Relaxed structures: amorphous SiO2/HfO2 with an oxide layer of 50% Te and 50% V

Each slab has the added oxide between SiO2 below and HfO2 above. Learned potentials melted, quenched and relaxed it. DFT then relaxed only its middle, for up to 12 steps.

A slab (Hf24O114Si24Te4V4), relaxed in r2SCAN:
170
Lattice="10.5 0 0 0 10.5 0 0 0 30" pbc="T T F"
O 9.98 6.447 5.154
O 8.835 9.25 5.175
O 1.002 4.284 5.5
O 8.344 1.584 5.581
Si 9.176 7.733 5.793
O 3.7 4.014 5.918
O 8.813 4.104 5.896
O 5.351 8.254 5.948
O 4.013 0.08 5.956
O 2.123 1.965 6.021
Si 10.143 5.045 5.995
O 7.734 7.048 5.985
Si 8.335 0.041 6.104
O 6.27 3.27 6.166
Si 2.203 3.553 6.326
Si 7.845 2.907 6.417
O 1.362 9.98 6.38
O 6.756 10.362 6.443
O 5.545 5.747 6.536
Si 2.582 0.539 6.608
Si 5.262 9.753 6.572
Si 5.084 4.227 6.734
Si 6.294 7.138 6.666
O 10.095 8.07 7.089
O 9.394 0.018 7.359
Si 0.196 9.522 7.445
O 10.331 5.324 7.597
O 1.98 3.914 7.914
O 7.871 2.614 8.032
O 2.798 0.661 8.207
O 6.611 7.559 8.213
O 4.989 9.603 8.159
O 4.756 4.007 8.303
Si 0.583 4.335 8.643
O 10.26 2.956 8.816
O 0.914 9.46 8.893
Si 5.473 8.394 9.114
Si 8.797 2.589 9.345
Si 2.152 10.438 9.469
O 4.182 7.535 9.591
Si 4.561 4.474 9.839
O 3.161 5.304 10.006
O 0.327 5.046 10.118
O 8.407 3.876 10.233
O 5.858 5.386 10.245
O 1.397 1.07 10.323
O 8.773 1.322 10.351
O 5.948 9.222 10.431
O 3.354 9.92 10.438
Si 3.12 6.81 10.644
O 4.447 3.211 10.834
Si 9.42 4.945 10.93
O 8.417 6.242 10.933
O 1.738 7.565 10.895
Si 4.75 9.911 11.307
Si 6.892 5.823 11.414
O 5.121 0.903 11.744
Si 1.448 1.112 11.937
Te 0.154 8.708 11.881
Si 9.107 1.186 11.969
Si 4.316 2.258 12.121
O 3.809 6.575 12.124
O 6.368 7.131 12.194
O 9.178 10.118 12.343
O 0.077 1.828 12.351
O 1.434 10.037 12.44
O 2.758 1.875 12.452
O 9.55 4.461 12.487
O 6.957 4.594 12.467
O 4.598 9.02 12.666
O 8.11 2.188 12.788
Si 4.938 7.451 12.858
Si 8.192 3.771 13.126
O 4.896 2.9 13.476
O 0.268 7.895 13.542
O 5.011 6.967 14.414
O 8.028 4.045 14.729
O 6.474 1.1 15.054
O 7.452 6.95 15.232
O 9.901 5.915 15.317
O 2.589 7.622 15.259
Hf 5.23 2.569 15.359
Te 4.005 5.752 15.442
O 0.589 3.512 15.483
Hf 0.546 7.631 15.513
V 8.213 5.624 15.627
O 3.265 2.343 15.654
O 5.444 4.567 15.832
O 9.687 9.057 16.022
V 1.667 2.502 16.282
O 0.766 0.956 16.355
O 4.044 9.617 16.446
Te 6.716 10.295 16.511
O 8.406 0.756 16.771
V 3.1 8.396 16.818
O 1.129 6.279 17.082
O 4.206 6.733 17.052
O 1.451 8.91 17.089
Hf 10.453 4.573 17.226
O 5.433 1.125 17.267
Te 10.03 10.376 17.319
O 8.508 5.459 17.374
O 1.733 3.442 17.655
O 9.776 3.11 18.406
O 6.952 9.588 18.401
O 5.683 3.334 18.59
O 6.551 6.858 18.757
O 3.165 8.129 18.783
V 5.032 1.756 18.927
O 10.039 8.025 18.877
O 3.385 2.205 19.021
Hf 1.355 6.918 19.036
O 10.484 5.45 19.3
Hf 8.398 6.667 19.287
Hf 4.729 6.613 19.378
O 2.797 5.53 19.451
O 6.641 1.474 19.806
O 4.684 0.022 19.929
O 8.157 4.974 20.246
O 1.397 10.297 20.152
Hf 9.959 3.672 20.287
Hf 6.827 10.029 20.301
O 8.724 0.038 20.381
Hf 6.658 3.566 20.434
Hf 3.21 3.763 20.394
O 5.07 5.036 20.486
Hf 10.184 9.303 20.508
Hf 3.137 9.409 20.463
O 1.353 3.06 20.842
O 1.411 7.816 20.888
O 4.735 7.938 20.868
O 8.386 7.919 20.879
O 4.819 2.597 20.981
O 8.428 2.637 21.001
O 3.123 3.87 22.545
O 6.628 3.875 22.547
O 10.125 3.872 22.541
O 3.138 9.124 22.552
O 6.634 9.126 22.557
O 10.129 9.121 22.554
O 3.129 1.348 22.742
O 10.13 1.347 22.736
O 6.63 1.351 22.748
O 3.129 6.601 22.739
O 6.629 6.602 22.747
O 10.129 6.6 22.74
Hf 1.378 2.466 23.026
Hf 4.878 2.466 23.033
Hf 8.381 2.467 23.029
Hf 1.38 7.717 23.035
Hf 4.881 7.718 23.039
Hf 8.381 7.72 23.04
Hf 3.126 5.131 24.126
Hf 6.628 5.131 24.131
Hf 10.127 5.13 24.124
Hf 3.131 10.382 24.134
Hf 6.631 10.384 24.138
Hf 10.132 10.384 24.132
O 1.376 3.841 24.495
O 4.877 3.841 24.5
O 8.378 3.842 24.498
O 1.383 9.092 24.503
O 4.881 9.094 24.508
O 8.381 9.093 24.512
O 1.378 1.034 24.557
O 4.878 1.034 24.562
O 8.384 1.035 24.559
O 1.378 6.28 24.555
O 4.875 6.28 24.562
O 8.38 6.281 24.559

A slab (Hf24O114Si24Te4V4), relaxed in r2SCAN:
170
Lattice="10.5 0 0 0 10.5 0 0 0 30" pbc="T T F"
O 6.786 10.088 5.183
O 1.712 0.873 5.312
O 9.535 0.22 5.388
O 4.285 0.281 5.376
O 4.627 8.132 5.442
O 7.779 2.079 5.742
O 3.583 2.873 5.735
O 4.343 5.45 5.69
O 2.183 6.984 5.758
Si 5.308 9.598 5.794
Si 8.001 0.454 5.921
Si 3.167 1.306 5.944
Si 0.483 0.132 6.123
O 9.868 6.897 6.067
Si 3.774 6.914 6.154
O 8.024 4.979 6.334
O 0.832 9.074 6.396
Si 4.42 4.039 6.518
Si 0.841 7.464 6.546
Si 7.532 3.424 6.666
O 5.934 3.531 6.725
Si 8.569 6.41 6.957
O 7.524 7.674 7.199
O 5.565 9.463 7.391
O 3.092 1.121 7.549
O 7.997 10.326 7.45
O 0.487 0.898 7.57
O 3.866 6.94 7.799
O 8.294 2.97 8.018
O 3.903 4.361 8.032
Si 7.041 9.083 7.952
O 1.005 6.893 8.07
Si 1.804 0.98 8.515
O 9.058 6.115 8.467
Si 3.947 5.738 8.905
Si 10.343 6.75 9.196
O 1.903 9.983 9.24
O 6.542 1.683 9.424
Si 8.003 2.466 9.532
O 7.091 9.016 9.524
O 1.83 2.058 9.728
O 5.359 5.815 9.74
O 9.96 8.183 9.869
O 2.793 5.87 10.003
O 9.062 1.367 10.06
O 4.293 10.179 10.072
O 0.185 5.749 10.39
V 5.473 0.878 10.552
Si 2.771 9.704 10.584
O 7.988 3.643 10.653
Si 6.82 8.922 11.098
O 2.713 8.183 11.189
Si 5.601 6.275 11.287
Si 1.855 1.894 11.388
O 5.661 7.886 11.374
Si 9.689 8.591 11.423
O 4.903 2.058 11.5
Si 2.84 6.543 11.489
Si 9.572 1.101 11.593
O 6.396 10.399 11.634
O 2.36 0.349 11.65
O 10.152 10.095 11.657
O 8.138 8.476 11.84
O 0.322 2.065 11.905
O 6.941 5.65 11.882
Si 0.16 5.967 12
Si 8.011 4.445 12.083
O 4.243 6.033 12.141
O 2.712 3.002 12.168
O 1.716 5.86 12.432
O 10.373 7.514 12.384
O 9.482 4.996 12.498
O 8.359 1.312 12.608
O 7.493 3.59 13.335
Te 4.271 2.768 13.496
Si 7.507 2.029 13.812
O 5.926 1.642 13.923
O 3.378 1.248 14.05
O 2.991 8.706 15.126
O 8.243 1.602 15.153
O 3.425 3.301 15.591
Te 4.892 9.857 15.725
Te 2.377 1.693 15.941
O 9.782 4.077 16.046
O 3.914 0.75 16.641
O 2.845 6.3 16.633
O 6.647 10.114 16.61
V 2.842 8.006 16.663
Te 8.021 0.94 17.021
O 4.527 8.645 17.118
O 6.838 2.272 17.427
O 1.615 8.898 17.436
O 1.986 2.616 17.546
Hf 3.581 4.469 17.485
V 9.68 4.652 17.541
O 5.264 5.394 17.613
O 8.259 5.527 17.85
O 0.643 5.573 17.967
O 9.795 3.355 18.788
O 4.492 3.244 18.864
O 7.697 0.441 19.141
O 10.437 0.492 19.101
Hf 6.536 5.928 19.068
O 2.385 4.51 19.208
O 7.742 7.733 19.195
O 5.164 0.397 19.256
O 2.394 0.504 19.315
O 2.484 7.357 19.299
O 5.266 7.595 19.294
O 0.087 7.51 19.429
Hf 1.083 2.131 19.455
Hf 6.206 2.19 19.49
Hf 1.181 9.293 19.519
O 7.114 4.002 19.587
V 1.191 6.029 19.623
Hf 6.32 9.251 19.668
O 10.369 5.431 20.628
O 4.959 5.571 20.646
Hf 9.072 0.529 20.733
Hf 8.816 3.916 20.703
Hf 3.751 3.959 20.738
Hf 9.005 7.552 20.73
Hf 3.794 0.484 20.771
Hf 3.884 7.399 20.777
O 10.171 2.269 20.974
O 10.171 9.323 20.973
O 4.914 2.244 21.108
O 2.335 2.336 21.1
O 7.825 5.837 21.135
O 4.924 9.236 21.139
O 7.636 2.14 21.153
O 2.384 5.81 21.237
O 2.405 9.209 21.166
O 7.657 9.277 21.221
O 3.541 0.5 22.861
O 8.791 0.498 22.86
O 3.541 4.003 22.862
O 8.792 3.999 22.859
O 3.542 7.502 22.861
O 8.791 7.498 22.859
O 1.013 0.501 23.057
O 6.262 0.499 23.055
O 1.013 3.999 23.058
O 6.264 3.998 23.056
O 1.014 7.501 23.056
O 6.262 7.498 23.055
Hf 7.376 2.249 23.341
Hf 2.126 2.25 23.345
Hf 7.377 5.749 23.341
Hf 2.126 5.752 23.345
Hf 7.376 9.249 23.342
Hf 2.127 9.251 23.344
Hf 4.79 0.498 24.446
Hf 10.04 0.498 24.446
Hf 4.791 3.999 24.447
Hf 10.039 3.998 24.445
Hf 4.789 7.498 24.445
Hf 10.038 7.498 24.445
O 3.492 2.252 24.82
O 8.741 2.252 24.817
O 3.492 5.755 24.821
O 8.742 5.75 24.818
O 8.742 9.249 24.817
O 3.493 9.252 24.82
O 0.684 2.248 24.869
O 5.934 2.248 24.868
O 0.683 5.749 24.867
O 5.934 5.748 24.867
O 0.684 9.249 24.869
O 5.935 9.248 24.865

A slab (Hf24O114Si24Te4V4), relaxed in r2SCAN:
170
Lattice="10.5 0 0 0 10.5 0 0 0 30" pbc="T T F"
O 7.659 10.104 5.35
O 9.969 1.146 5.447
O 10.209 9.089 5.359
O 5.078 9.391 5.424
O 5.818 1.536 5.464
O 4.571 6.675 5.541
O 2.568 8.235 5.56
O 1.618 2.688 5.71
Si 6.171 0 5.926
O 4.926 4.071 5.911
Si 9.177 10.267 5.88
O 2.42 5.132 5.951
Si 4.148 8.184 6.014
O 7.561 3.459 6.099
Si 1.2 8.951 6.074
O 1.77 10.483 6.086
Si 0.911 1.338 6.216
Si 6.017 2.934 6.304
Si 4.015 5.354 6.329
Si 1.333 4.062 6.545
O 10.188 4.301 6.551
Si 8.727 3.839 7.189
O 0.701 8.116 7.378
O 9.097 10.41 7.52
O 6.209 0.022 7.556
O 4.386 8.223 7.637
O 0.667 1.459 7.816
O 5.759 2.565 7.875
O 4.184 5.686 7.938
O 8.077 5.046 8.05
O 1.819 3.884 8.066
O 8.884 2.545 8.162
Si 9.695 1.157 8.406
Si 5.887 1.155 8.665
Si 4.749 7.035 8.697
O 6.361 6.863 8.907
Si 0.97 7.788 8.913
O 1.536 6.271 9.084
Si 7.328 5.664 9.325
O 4.545 0.798 9.485
Si 1.786 4.708 9.451
O 2.064 8.808 9.534
O 7.072 1.277 9.784
O 9.885 0.616 9.903
O 10.218 7.994 9.912
O 4.231 7.53 10.14
O 3.178 4.416 10.24
O 6.496 4.595 10.209
O 8.394 6.326 10.274
O 0.595 4.182 10.43
Si 3.062 8.491 10.746
Si 4.364 0.716 11.1
Si 9.237 7.414 11.063
Si 7.062 1.331 11.419
O 3.485 9.905 11.406
Si 10 0.739 11.509
O 3.776 2.134 11.592
Si 3.5 3.735 11.685
O 5.786 0.418 11.838
O 0.534 1.927 11.813
Si 6.408 4.317 11.808
Si 0.657 3.526 11.932
O 8.444 8.548 11.91
O 8.486 0.956 12.032
O 6.756 2.779 12.026
O 2.564 7.613 12.041
O 9.902 6.484 12.242
O 4.832 4.506 12.258
O 0.044 9.973 12.378
O 2.129 3.887 12.549
O 7.481 5.205 12.628
O 9.886 3.985 12.797
Si 9.062 5.345 13.086
Te 3.949 7.484 13.412
Te 9.495 8.972 13.676
O 7.815 9.77 14.327
O 3.191 6.129 14.388
O 9.09 5.74 14.629
O 3.105 8.634 14.611
O 10.344 10.159 14.993
O 6.573 5.872 15.713
V 2.395 7.296 15.871
O 6.467 1.276 15.95
O 0.607 3.33 15.987
O 1.394 5.868 16.02
V 8.11 5.735 16.15
Te 7.193 10.073 16.171
O 1.156 8.395 16.384
Te 4.688 2.345 16.526
V 0.18 9.869 16.722
O 8.803 0.186 16.949
V 1.343 4.352 16.924
O 3.94 0.741 17.037
O 8.351 4.27 17
O 8.627 7.232 16.974
O 3.525 7.276 17.034
O 1.184 0.512 17.108
O 3.057 3.728 17.113
O 5.209 2.774 18.282
O 0.247 4.712 18.294
O 10.152 9.262 18.523
O 10.161 2.063 18.839
O 4.844 9.074 18.821
O 7.66 2.089 18.877
O 2.456 5.675 18.949
O 4.974 5.685 18.874
O 2.345 9.051 18.881
O 7.56 9.262 18.855
Hf 3.507 0.217 19.015
Hf 8.911 3.765 18.969
Hf 8.733 7.574 18.972
O 2.628 2.128 19.134
O 7.952 5.692 19.107
Hf 8.896 0.459 19.193
Hf 3.671 4.02 19.196
Hf 3.726 7.363 19.222
O 10.373 7.252 20.123
O 5.072 0.579 20.28
Hf 1.002 9.079 20.348
Hf 1.018 2.112 20.37
Hf 6.299 2.211 20.372
Hf 1.002 5.53 20.352
Hf 6.337 5.655 20.374
Hf 6.181 9.192 20.372
O 10.336 0.289 20.614
O 5.111 3.849 20.625
O 10.307 3.906 20.593
O 5.129 7.404 20.702
O 2.337 0.269 20.805
O 7.59 0.408 20.843
O 7.634 3.849 20.781
O 2.356 3.933 20.843
O 7.618 7.533 20.779
O 2.35 7.398 20.852
O 1.203 2.139 22.483
O 6.454 2.141 22.487
O 1.208 5.641 22.485
O 6.457 5.639 22.486
O 1.206 9.143 22.485
O 6.457 9.142 22.487
O 3.732 2.141 22.685
O 8.982 2.139 22.682
O 3.735 5.639 22.683
O 8.985 5.64 22.68
O 3.735 9.141 22.683
O 8.983 9.14 22.689
Hf 2.621 0.389 22.968
Hf 7.871 0.39 22.972
Hf 2.621 3.89 22.969
Hf 7.87 3.89 22.969
Hf 2.623 7.39 22.969
Hf 7.872 7.389 22.971
Hf 5.206 2.139 24.074
Hf 10.458 2.139 24.07
Hf 5.209 5.638 24.073
Hf 10.457 5.638 24.07
Hf 5.208 9.14 24.072
Hf 10.461 9.139 24.074
O 1.256 0.391 24.442
O 6.505 0.391 24.445
O 1.253 3.889 24.44
O 6.504 3.889 24.443
O 1.255 7.391 24.441
O 6.505 7.388 24.443
O 4.063 0.39 24.496
O 9.315 0.392 24.498
O 4.062 3.89 24.498
O 9.313 3.89 24.493
O 4.065 7.391 24.495
O 9.314 7.387 24.497

A slab (Hf24O114Si24Te4V4), relaxed in r2SCAN:
170
Lattice="10.5 0 0 0 10.5 0 0 0 31" pbc="T T F"
O 7.376 3.233 5.441
O 6.539 0.26 5.849
Si 7.037 1.801 6.226
O 9.09 5.178 6.341
O 6.461 5.6 6.395
Si 7.638 4.477 6.482
O 8.537 1.467 6.754
O 10.352 9.984 6.811
O 4.227 7.091 6.855
O 6.605 8.215 6.914
O 0.634 2.072 7.034
O 5.668 2.308 6.966
O 10.481 7.232 7.069
Si 6.073 9.755 7.066
Si 5.798 6.813 7.224
O 4.453 9.65 7.203
Si 9.944 0.983 7.341
O 2.06 8.692 7.336
O 3.15 3.108 7.431
O 0.946 4.693 7.443
Si 10.15 5.696 7.467
Si 0.469 8.68 7.587
Si 3.575 8.362 7.673
Si 1.544 3.213 7.772
O 7.687 3.846 7.98
Si 4.573 2.698 8.092
O 6.627 10.364 8.482
O 5.784 6.479 8.832
O 9.738 0.863 8.941
O 4.537 1.378 9.048
O 5.279 3.87 9.007
O 9.519 5.755 8.96
O 0.088 8.867 9.169
O 3.736 7.984 9.262
O 1.504 2.949 9.36
Si 6.876 3.673 9.365
Si 5.978 0.838 9.613
O 6.963 2.125 9.867
Si 4.599 6.775 9.932
Si 10.402 10.291 9.98
O 1.333 0.478 10.31
O 3.573 5.589 10.326
Si 8.662 5.841 10.347
O 7.495 4.712 10.4
Si 1.844 1.98 10.627
O 7.969 7.296 10.682
O 5.882 10.485 10.938
O 3.342 1.784 11.279
O 5.367 7.19 11.285
O 9.599 10.091 11.377
O 9.621 5.465 11.636
Te 2.135 5.559 11.694
O 1.048 2.71 11.841
O 2.335 7.439 11.91
Si 6.822 7.455 11.893
O 2.984 9.862 12.212
Si 6.337 10.431 12.486
Si 3.528 0.826 12.601
O 6.737 8.871 12.672
Si 9.24 0.095 12.907
O 7.721 0.687 12.865
O 3.24 4.867 13.03
O 7.373 6.375 12.983
Si 2.665 8.537 13.069
O 5.046 0.651 13.203
Te 9.311 6.458 13.298
O 10.28 1.188 13.432
Si 1.044 2.17 13.394
O 0.979 5.794 13.586
O 2.487 1.437 13.699
O 4.02 8.218 13.895
O 1.385 8.774 14.034
O 9.393 9.417 14.013
O 0.849 3.348 14.423
O 8.916 5.391 14.835
Te 2.128 4.82 14.884
Si 0.106 8.946 15.023
O 2.665 6.694 15.585
O 10.028 7.519 15.582
V 4.038 7.717 15.62
O 5.337 6.869 15.919
Si 9.747 6.018 16.141
O 0.664 5.216 16.174
O 0.449 9.839 16.298
O 3.926 9.202 16.64
Te 3.691 0.553 17.013
O 7.253 9.084 17.039
O 0.814 3 17.594
O 9.332 5.649 17.643
O 5.199 0.832 18.034
V 0.534 4.497 18.04
O 1.713 8.134 18.046
V 0.609 9.27 18.069
O 2.193 0.391 18.157
O 9.054 0.173 18.3
O 9.655 8.247 18.259
O 2.013 5.225 18.412
V 8.079 9.216 18.377
O 7.452 7.584 19.628
O 10.286 4.447 19.685
O 7.202 10.075 19.836
O 7.374 2.136 19.912
O 3.795 2.196 19.903
O 7.349 5.011 19.947
O 4.081 7.472 19.855
O 0.62 9.813 19.85
O 4.13 4.968 19.988
O 0.354 1.898 20.066
Hf 9.098 6.222 20.099
Hf 2.447 6.282 20.133
O 3.909 10.204 20.089
Hf 5.539 1.044 20.151
Hf 9.045 1.039 20.22
O 0.501 6.963 20.183
Hf 2.18 0.939 20.293
Hf 5.717 6.235 20.303
Hf 3.86 3.576 21.429
Hf 7.371 3.602 21.429
Hf 0.334 3.488 21.462
Hf 0.49 8.609 21.504
Hf 4 8.832 21.469
Hf 7.41 8.853 21.474
O 5.606 2.5 21.639
O 9.098 7.701 21.585
O 2.123 2.458 21.74
O 2.095 4.981 21.711
O 2.308 7.701 21.695
O 5.765 7.679 21.729
O 9.083 2.488 21.756
O 9.117 10.239 21.794
O 5.704 5.026 21.945
O 9.169 5.047 21.857
O 2.084 10.209 21.929
O 5.721 10.271 21.888
O 0.407 3.864 23.562
O 3.901 3.865 23.561
O 7.404 3.869 23.556
O 0.401 9.115 23.559
O 3.909 9.117 23.557
O 7.4 9.117 23.559
O 7.404 1.145 23.743
O 0.402 1.14 23.759
O 3.906 1.14 23.752
O 0.406 6.39 23.754
O 3.904 6.392 23.75
O 7.403 6.393 23.752
Hf 2.153 0.028 24.042
Hf 5.656 0.025 24.041
Hf 9.151 0.028 24.043
Hf 2.154 5.275 24.046
Hf 5.652 5.277 24.041
Hf 9.153 5.279 24.042
Hf 0.403 2.613 25.146
Hf 3.905 2.61 25.143
Hf 7.403 2.611 25.138
Hf 0.404 7.861 25.142
Hf 3.905 7.861 25.142
Hf 7.403 7.862 25.143
O 2.153 3.903 25.52
O 5.652 3.902 25.512
O 9.152 3.905 25.513
O 2.154 9.155 25.511
O 5.653 9.154 25.517
O 9.148 9.155 25.514
O 2.155 1.462 25.569
O 5.658 1.46 25.566
O 9.149 1.464 25.569
O 2.155 6.714 25.57
O 5.652 6.711 25.569
O 9.153 6.713 25.568

A slab (Hf24O114Si24Te4V4), relaxed in r2SCAN:
170
Lattice="10.5 0 0 0 10.5 0 0 0 30" pbc="T T F"
O 6.931 1.698 5.19
O 6.355 4.455 5.42
O 7.755 9.486 5.414
O 8.863 3.273 5.539
O 6.727 7.056 5.689
Si 7.271 3.165 5.834
O 9.401 7.14 5.777
Si 6.895 0.259 5.992
O 0.881 2.665 6.027
O 5.298 10.439 5.994
O 4.234 6.1 6.104
Si 8.002 7.991 6.076
Si 5.842 5.8 6.235
O 1.516 6.285 6.243
O 3.029 1.208 6.612
O 3.01 3.944 6.634
Si 10.006 3.238 6.676
Si 2.876 5.554 6.828
Si 10.464 6.344 6.783
Si 2.219 2.569 6.946
O 10.113 4.796 7.122
Si 4.367 0.51 7.197
O 7.133 3.147 7.447
O 7.339 0.576 7.55
O 8.03 8.326 7.66
O 6.109 5.636 7.822
O 9.803 2.257 7.995
O 5.075 1.674 8.1
O 10.271 7.116 8.207
O 4.183 9.731 8.159
Si 6.678 1.872 8.317
O 2.779 5.827 8.427
O 1.797 2.549 8.526
Si 8.895 7.682 8.865
O 5.825 7.994 9.04
Si 0.359 2.322 9.234
Si 6.393 6.474 9.193
O 8.004 6.439 9.381
Si 4.533 8.858 9.463
O 7.262 1.776 9.793
Si 2.758 6.34 9.952
O 3.335 7.87 9.955
O 10.29 3.515 10.183
O 9.122 8.621 10.176
O 0.607 1.099 10.294
O 5.64 3.553 10.639
O 5.789 6.044 10.593
O 1.276 6.329 10.655
O 4.855 9.904 10.67
O 3.555 5.27 10.84
Si 6.748 2.521 11.128
Si 5.043 4.835 11.458
Si 9.627 3.512 11.668
Si 8.54 8.801 11.681
O 7.23 9.716 11.722
Si 1.074 1.43 11.83
O 8.067 3.171 11.792
O 2.34 2.453 11.894
Si 5.772 10.368 11.91
O 6.038 1.441 12.089
Si 0.771 5.898 12.131
O 9.877 5.033 12.187
O 8 7.361 12.293
O 10.363 2.306 12.519
O 1.531 0.044 12.558
O 9.656 9.48 12.633
O 6.427 5.042 12.693
O 4.294 4.082 12.782
Si 2.766 3.652 12.915
O 1.798 4.944 12.916
O 0.488 7.272 12.962
O 5.184 7.341 13.267
O 5.048 9.934 13.297
Te 6.888 6.543 13.584
O 2.789 8.453 13.574
Te 0.852 9.055 13.581
Si 4.345 8.615 13.893
O 2.608 3.086 14.46
O 4.998 1.893 15.045
O 4.737 8.575 15.504
V 3.927 2.948 15.588
O 8.429 8.273 15.727
O 8.285 0.448 15.877
O 0.878 0.934 15.874
O 4.702 4.569 15.949
Te 8.3 2.373 16.002
O 2.73 9.777 16.674
V 8.426 9.44 16.797
Te 4.764 9.98 16.799
O 3.294 2.35 17.068
O 6.837 2.494 17.14
O 9.747 2.603 17.112
O 10.271 9.431 17.122
V 1.2 10.493 17.099
O 6.253 6.435 17.238
O 3.43 6.567 17.332
V 4.782 5.58 17.356
O 6.631 9.259 17.366
O 4.426 9.182 18.515
O 4.733 4.173 18.608
O 1.311 1.02 18.687
O 8.535 8.923 18.741
Hf 6.79 7.619 18.916
O 8.373 1.146 19.011
O 1.367 3.583 18.969
O 8.389 3.699 19.037
O 1.292 6.42 18.994
O 8.498 6.477 18.954
O 1.405 8.922 18.981
O 4.933 1.385 19.061
Hf 3.143 2.583 19.102
Hf 6.751 2.451 19.209
Hf 10.083 2.558 19.206
Hf 3.011 7.646 19.204
O 4.927 6.722 19.262
Hf 10.195 7.737 19.326
O 6.531 9.198 20.314
Hf 4.847 10.372 20.436
Hf 1.383 5.027 20.475
Hf 8.375 5.111 20.483
Hf 4.903 5.162 20.529
Hf 1.401 10.332 20.479
Hf 8.33 10.296 20.457
O 6.515 3.938 20.619
O 3.224 3.957 20.644
O 10.136 3.976 20.741
O 3.201 9.183 20.705
O 10.099 9.193 20.731
O 3.017 1.249 20.794
O 6.675 1.178 20.941
O 10.215 1.234 20.857
O 3.043 6.475 20.916
O 6.751 6.49 20.891
O 10.13 6.502 20.946
O 1.386 0.091 22.586
O 4.889 0.092 22.585
O 8.384 0.085 22.583
O 1.38 5.34 22.583
O 4.887 5.342 22.581
O 8.389 5.335 22.581
O 1.387 2.616 22.774
O 4.886 2.618 22.771
O 8.386 2.611 22.777
O 1.386 7.866 22.775
O 4.886 7.868 22.772
O 8.388 7.863 22.774
Hf 3.136 1.501 23.066
Hf 6.635 1.498 23.067
Hf 10.136 1.498 23.066
Hf 6.635 6.75 23.062
Hf 10.136 6.746 23.067
Hf 3.135 6.752 23.064
Hf 1.386 4.084 24.165
Hf 4.886 4.085 24.162
Hf 8.386 4.083 24.166
Hf 1.386 9.333 24.167
Hf 4.887 9.334 24.166
Hf 8.386 9.332 24.166
O 3.136 0.126 24.537
O 6.636 0.125 24.541
O 10.134 0.123 24.538
O 3.134 5.376 24.533
O 6.635 5.376 24.533
O 10.133 5.374 24.542
O 3.137 2.935 24.592
O 6.633 2.935 24.592
O 10.137 2.933 24.592
O 3.137 8.184 24.593
O 6.635 8.184 24.589
O 10.137 8.182 24.593
